Relaxed structures from a DFT study of the etch step (*Si)(*SiH)2SiF + HCl(g) → (*SiH)2SiClF + *SiH (HCl breaking the Si-Si back bond) on Si(110), with one H on each top Si atom

They can include metastable forms, forms that only their symmetry keeps from distorting, and reference structures, such as a clean host or a free molecule. Many lattices were held, and may come from another functional. Learned potentials proposed many of the starting structures, and made any amorphous part.

A slab (1 Cl, 1 F, 24 H and 60 Si atoms), relaxed in r2SCAN+rVV10 with the first 24 atoms held:
86
Lattice="11.531 0 0 0 10.8715 0 0 0 25" pbc="T T F"
H 0 0.874 6
H 3.844 0.874 6
H 7.687 0.874 6
H 1.922 3.203 6
H 5.766 3.203 6
H 9.609 3.203 6
H 0 6.309 6
H 3.844 6.309 6
H 7.687 6.309 6
H 1.922 8.639 6
H 5.766 8.639 6
H 9.609 8.639 6
Si 0 0 7.214
Si 3.844 0 7.214
Si 7.687 0 7.214
Si 1.922 4.077 7.214
Si 5.766 4.077 7.214
Si 9.609 4.077 7.214
Si 0 5.436 7.214
Si 3.844 5.436 7.214
Si 7.687 5.436 7.214
Si 1.922 9.513 7.214
Si 5.766 9.513 7.214
Si 9.609 9.513 7.214
Si 0 1.359 9.127
Si 3.843 1.359 9.125
Si 7.688 1.359 9.126
Si 1.922 2.718 9.127
Si 5.766 2.716 9.124
Si 9.609 2.718 9.127
Si 0 6.795 9.126
Si 3.844 6.796 9.126
Si 7.688 6.796 9.126
Si 1.921 8.153 9.127
Si 5.765 8.154 9.128
Si 9.61 8.153 9.127
Si 0 -0.001 11.045
Si 1.921 4.077 11.045
Si 5.766 4.083 11.037
Si 9.609 4.077 11.045
Si -0.001 5.435 11.044
Si 3.843 5.437 11.043
Si 7.688 5.438 11.044
Si 1.921 9.511 11.044
Si 5.765 9.513 11.046
Si 9.609 9.511 11.045
Si 3.843 10.869 11.039
Si 7.688 10.869 11.041
Si 5.765 2.708 12.944
Si -0.001 1.357 12.965
Si 3.839 1.355 12.956
Si 7.691 1.354 12.959
Si 1.921 2.717 12.962
Si 9.609 2.717 12.962
Si -0.001 6.791 12.963
Si 3.849 6.8 12.959
Si 7.681 6.801 12.959
Si 1.92 8.151 12.963
Si 5.765 8.169 12.976
Si 9.61 8.152 12.965
Si 5.765 4.101 14.834
Si 1.919 4.081 14.873
Si 9.611 4.081 14.873
Si -0.001 5.424 14.873
Si 3.836 5.431 14.872
Si 7.694 5.431 14.872
Si 1.921 9.518 14.87
Si 5.763 9.538 14.893
Si 9.607 9.519 14.872
Si 3.834 10.869 14.87
Si 7.692 10.869 14.875
Si 11.53 10.858 14.873
H 0 0.86 16.085
H 3.797 0.893 16.062
H 7.722 0.889 16.07
H 1.922 3.21 16.087
H 9.607 3.211 16.088
H -0.001 6.298 16.085
H 3.853 6.3 16.087
H 7.677 6.3 16.087
H 1.923 8.644 16.082
H 9.606 8.646 16.084
H 5.762 8.656 16.098
F 5.766 3.138 16.158
H 5.708 1.744 17.596
Cl 5.68 0.817 18.486

A slab (1 Cl, 1 F, 24 H and 60 Si atoms), relaxed in r2SCAN+rVV10 with the first 24 atoms held:
86
Lattice="11.531 0 0 0 10.8715 0 0 0 25" pbc="T T F"
H 0 0.874 6
H 3.844 0.874 6
H 7.687 0.874 6
H 1.922 3.203 6
H 5.766 3.203 6
H 9.609 3.203 6
H 0 6.309 6
H 3.844 6.309 6
H 7.687 6.309 6
H 1.922 8.639 6
H 5.766 8.639 6
H 9.609 8.639 6
Si 0 0 7.214
Si 3.844 0 7.214
Si 7.687 0 7.214
Si 1.922 4.077 7.214
Si 5.766 4.077 7.214
Si 9.609 4.077 7.214
Si 0 5.436 7.214
Si 3.844 5.436 7.214
Si 7.687 5.436 7.214
Si 1.922 9.513 7.214
Si 5.766 9.513 7.214
Si 9.609 9.513 7.214
Si 0 1.359 9.127
Si 3.843 1.359 9.128
Si 7.688 1.359 9.126
Si 1.921 2.717 9.127
Si 5.765 2.716 9.124
Si 9.609 2.717 9.127
Si 0 6.795 9.127
Si 3.843 6.796 9.126
Si 7.688 6.796 9.126
Si 1.921 8.153 9.126
Si 5.766 8.153 9.125
Si 9.61 8.153 9.127
Si 0 0 11.045
Si 7.689 -0.001 11.044
Si 1.921 4.074 11.046
Si 5.765 4.081 11.038
Si 9.61 4.076 11.044
Si 0 5.434 11.044
Si 3.842 5.434 11.042
Si 7.689 5.434 11.041
Si 1.921 9.512 11.042
Si 5.766 9.514 11.04
Si 9.61 9.512 11.045
Si 3.842 10.87 11.046
Si 0 1.357 12.965
Si 3.842 1.353 12.969
Si 7.689 1.361 12.96
Si 1.922 2.716 12.967
Si 5.764 2.715 12.952
Si 9.61 2.719 12.964
Si 0 6.792 12.962
Si 3.844 6.794 12.959
Si 7.687 6.793 12.958
Si 1.92 8.153 12.959
Si 5.766 8.151 12.954
Si 9.61 8.152 12.963
Si 7.695 -0.001 14.873
Si 1.92 4.083 14.877
Si 5.765 4.095 14.853
Si 9.612 4.084 14.875
Si 0.001 5.427 14.874
Si 3.838 5.431 14.875
Si 7.693 5.43 14.873
Si 1.919 9.512 14.871
Si 5.772 9.533 14.85
Si 9.609 9.519 14.872
Si 0.001 10.858 14.873
Si 3.837 10.859 14.884
H 0.001 0.86 16.085
H 3.846 0.859 16.095
H 7.687 0.871 16.084
H 1.921 3.211 16.09
H 9.61 3.211 16.087
H 3.845 6.309 16.086
H 7.684 6.308 16.083
H 11.53 6.301 16.085
H 1.909 8.628 16.074
H 5.804 8.632 16.052
H 9.602 8.647 16.085
F 5.767 3.133 16.157
H 4.635 8.649 17.482
Cl 3.904 8.668 18.54

A slab (1 Cl, 1 F, 24 H and 60 Si atoms), relaxed in r2SCAN+rVV10 with the first 24 atoms held:
86
Lattice="11.531 0 0 0 10.8715 0 0 0 25" pbc="T T F"
H 0 0.874 6
H 3.844 0.874 6
H 7.687 0.874 6
H 1.922 3.203 6
H 5.766 3.203 6
H 9.609 3.203 6
H 0 6.309 6
H 3.844 6.309 6
H 7.687 6.309 6
H 1.922 8.639 6
H 5.766 8.639 6
H 9.609 8.639 6
Si 0 0 7.214
Si 3.844 0 7.214
Si 7.687 0 7.214
Si 1.922 4.077 7.214
Si 5.766 4.077 7.214
Si 9.609 4.077 7.214
Si 0 5.436 7.214
Si 3.844 5.436 7.214
Si 7.687 5.436 7.214
Si 1.922 9.513 7.214
Si 5.766 9.513 7.214
Si 9.609 9.513 7.214
Si 0 1.359 9.127
Si 3.843 1.359 9.125
Si 7.688 1.359 9.125
Si 1.922 2.718 9.128
Si 5.765 2.716 9.124
Si 9.609 2.718 9.127
Si 0 6.795 9.126
Si 3.844 6.796 9.125
Si 7.688 6.796 9.126
Si 1.921 8.153 9.127
Si 5.766 8.154 9.128
Si 9.61 8.153 9.127
Si 1.922 4.077 11.045
Si 5.765 4.083 11.036
Si 9.609 4.077 11.045
Si 0 5.435 11.043
Si 3.843 5.438 11.043
Si 7.688 5.438 11.043
Si 1.921 9.511 11.044
Si 5.765 9.513 11.047
Si 9.61 9.51 11.044
Si 0 10.87 11.045
Si 3.842 10.869 11.04
Si 7.688 10.869 11.04
Si 5.766 2.707 12.943
Si 0 1.356 12.964
Si 3.839 1.353 12.958
Si 7.692 1.354 12.957
Si 1.921 2.716 12.962
Si 9.61 2.717 12.961
Si 0 6.79 12.963
Si 3.849 6.8 12.959
Si 7.682 6.8 12.959
Si 1.92 8.151 12.963
Si 5.766 8.168 12.977
Si 9.611 8.151 12.964
Si 5.766 4.101 14.83
Si 1.92 4.079 14.874
Si 9.612 4.08 14.873
Si 0 5.424 14.873
Si 3.836 5.43 14.871
Si 7.696 5.43 14.871
Si 1.922 9.518 14.871
Si 5.766 9.537 14.894
Si 9.609 9.518 14.871
Si 0 10.858 14.872
Si 3.837 10.868 14.873
Si 7.695 10.869 14.872
H 0 0.86 16.084
H 3.803 0.889 16.067
H 7.73 0.891 16.065
H 1.924 3.209 16.088
H 9.608 3.209 16.087
H 0 6.297 16.085
H 3.855 6.297 16.087
H 7.676 6.297 16.087
H 1.924 8.645 16.083
H 9.607 8.645 16.083
H 5.766 8.656 16.099
F 5.768 3.139 16.156
H 5.772 1.769 17.582
Cl 5.771 0.853 18.484

A slab (1 Cl, 1 F, 24 H and 60 Si atoms), relaxed in r2SCAN+rVV10 with the first 24 atoms held:
86
Lattice="11.531 0 0 0 10.8715 0 0 0 25" pbc="T T F"
H 0 0.874 6
H 3.844 0.874 6
H 7.687 0.874 6
H 1.922 3.203 6
H 5.766 3.203 6
H 9.609 3.203 6
H 0 6.31 6
H 3.844 6.31 6
H 7.687 6.31 6
H 1.922 8.639 6
H 5.766 8.639 6
H 9.609 8.639 6
Si 0 0 7.214
Si 3.844 0 7.214
Si 7.687 0 7.214
Si 1.922 4.077 7.214
Si 5.766 4.077 7.214
Si 9.609 4.077 7.214
Si 0 5.436 7.214
Si 3.844 5.436 7.214
Si 7.687 5.436 7.214
Si 1.922 9.513 7.214
Si 5.766 9.513 7.214
Si 9.609 9.513 7.214
Si 0 1.361 9.126
Si 3.841 1.357 9.127
Si 7.691 1.357 9.127
Si 1.922 2.719 9.128
Si 5.765 2.708 9.109
Si 9.609 2.719 9.128
Si 0 6.794 9.128
Si 3.842 6.797 9.131
Si 7.689 6.797 9.131
Si 1.919 8.155 9.129
Si 5.765 8.152 9.125
Si 9.612 8.155 9.128
Si 0 0.01 11.049
Si 1.924 4.079 11.047
Si 5.765 4.076 11.005
Si 9.606 4.079 11.046
Si 0 5.434 11.048
Si 7.684 5.434 11.049
Si 1.915 9.511 11.048
Si 5.766 9.512 11.04
Si 9.617 9.511 11.048
Si 3.842 10.864 11.043
Si 7.69 10.865 11.043
Si 3.846 5.434 11.05
Si 5.765 2.681 12.879
Si 3.839 1.345 12.967
Si 7.692 1.345 12.966
Si 0 1.383 12.963
Si 1.937 2.724 12.966
Si 9.594 2.724 12.965
Si -0.001 6.779 12.974
Si 3.854 6.797 12.968
Si 7.676 6.796 12.967
Si 1.919 8.146 12.964
Si 9.611 8.146 12.963
Si 5.765 8.165 12.964
H 5.764 3.611 14.049
Si 0 0.007 14.856
Si 1.948 4.069 14.889
Si 9.583 4.069 14.888
Si 0 5.392 14.877
Si 1.91 9.526 14.865
Si 5.766 9.518 14.883
Si 9.62 9.527 14.864
Si 3.839 10.854 14.881
Si 7.691 10.854 14.881
Si 3.711 5.623 15.005
Si 7.821 5.623 15.002
Si 5.767 5.069 16.042
H 3.222 6.66 15.968
H 8.309 6.661 15.964
H -0.001 0.868 16.078
H 3.819 0.854 16.092
H 7.71 0.853 16.092
H 1.947 3.195 16.099
H 9.583 3.193 16.098
H -0.001 6.265 16.09
H 5.767 8.626 16.082
H 1.876 8.682 16.094
H 9.654 8.683 16.094
Cl 5.766 3.153 16.816
F 5.768 6.013 17.345
